Relaxed structures: Ge0.875Sn0.125/Si0.96875Sn0.03125 on Si0.25Ge0.75(110)

Each layer is strained to the substrate's lattice, and an alloy is one quasirandom cell.

A superlattice of the two layers (Ge56Si62Sn10), relaxed in r2SCAN:
128
Lattice="7.9139 0 0 0 11.192 0 0 0 31.8752" pbc="T T T"
Ge 3.966 -0.001 0.984
Ge 5.959 4.142 1.016
Ge 1.951 4.165 0.99
Ge 7.895 5.629 0.974
Ge 1.945 9.803 1.011
Ge 5.962 9.796 0.979
Ge 7.897 0.064 1.052
Ge 3.969 5.513 1.18
Ge 1.973 2.726 2.94
Ge 3.979 1.396 2.998
Ge 7.873 6.987 3.01
Ge 1.976 8.339 2.981
Ge 5.929 8.46 3.024
Ge 7.886 1.402 3.097
Ge 5.932 2.834 3.077
Ge 3.989 6.981 3.13
Ge 7.84 5.586 5
Ge 5.909 9.909 5.01
Ge 4.004 0.17 5.107
Sn 2 4.109 5.108
Sn 1.998 9.771 5.147
Ge 7.857 0.112 5.166
Ge 5.903 4.173 5.151
Ge 4.013 5.684 5.206
Sn 0.047 6.877 7.228
Sn 5.868 8.55 7.208
Ge 3.985 1.393 7.26
Ge 7.88 1.382 7.279
Ge 1.971 2.75 7.325
Ge 5.936 2.845 7.255
Ge 3.93 6.914 7.309
Ge 2.068 8.404 7.341
Ge 3.965 0.041 9.339
Ge 7.912 0.023 9.34
Ge 1.992 4.143 9.344
Ge 5.918 4.143 9.339
Ge 3.968 5.568 9.346
Ge 1.995 9.798 9.333
Ge 7.901 5.501 9.405
Ge 5.928 9.862 9.407
Ge 1.993 2.736 11.303
Ge 7.883 6.981 11.346
Ge 1.98 8.343 11.303
Ge 3.965 1.396 11.362
Ge 7.903 1.407 11.365
Ge 5.916 2.811 11.382
Ge 3.983 6.978 11.362
Ge 5.929 8.441 11.369
Ge 4.011 0.144 13.448
Ge 7.858 0.121 13.45
Ge 5.912 4.165 13.449
Ge 7.836 5.604 13.351
Ge 4.019 5.675 13.444
Ge 5.922 9.888 13.353
Sn 1.989 4.118 13.464
Sn 1.991 9.762 13.477
Ge 3.995 1.374 15.596
Ge 7.876 1.363 15.58
Ge 5.94 2.862 15.572
Sn 0.041 6.872 15.592
Ge 3.936 6.891 15.562
Sn 5.862 8.565 15.574
Ge 1.974 2.744 15.676
Ge 2.073 8.401 15.677
Si 3.955 5.54 17.538
Si 3.955 0.017 17.615
Si 1.999 4.16 17.626
Si 5.919 4.184 17.593
Si 2.004 9.822 17.6
Si 0.012 11.167 17.567
Si 0.006 5.449 17.695
Si 5.925 9.91 17.716
Si 0.017 1.418 19.434
Si 3.955 6.997 19.408
Si 3.947 1.414 19.513
Si 5.939 2.74 19.461
Si 1.981 2.759 19.509
Si 0.007 6.998 19.487
Si 1.981 8.375 19.479
Si 5.938 8.362 19.498
Si 3.962 5.477 21.221
Si 0.001 0.02 21.339
Si 5.959 4.174 21.347
Si 1.96 4.19 21.377
Si 0 5.594 21.397
Si 1.954 9.826 21.366
Si 5.964 9.82 21.378
Si 3.96 11.16 21.393
Si 0.001 1.409 23.28
Si 3.959 1.403 23.291
Si 1.982 2.784 23.293
Si 5.936 2.783 23.283
Si -0.001 7.011 23.308
Sn 3.962 7.013 23.258
Si 1.86 8.477 23.293
Si 6.058 8.48 23.307
Si 0.001 0.016 25.218
Si 1.964 4.176 25.219
Si 5.951 4.176 25.215
Si 0.001 5.581 25.209
Si 1.96 9.828 25.22
Si 5.955 9.832 25.227
Si 3.958 11.181 25.202
Si 3.958 5.486 25.298
Si 0 1.414 27.111
Si 3.957 1.404 27.11
Si 1.962 2.757 27.105
Si 5.952 2.759 27.11
Si 3.958 6.989 27.116
Si 7.913 7.003 27.109
Si 1.977 8.375 27.107
Si 5.937 8.377 27.111
Si 3.955 5.482 28.932
Si 0.001 0.013 29.002
Si 1.962 4.181 28.985
Si 5.95 4.18 29.002
Si 0 5.576 29.004
Si 1.958 9.834 28.989
Si 5.954 9.836 28.991
Si 3.954 11.177 29.016
Si 0.004 1.426 30.922
Si 3.951 1.421 30.906
Si 1.978 2.78 30.892
Si 5.933 2.761 30.91
Si 0.001 7.025 30.886
Si 1.855 8.473 30.9
Si 6.053 8.455 30.888
Sn 3.949 7.024 30.96
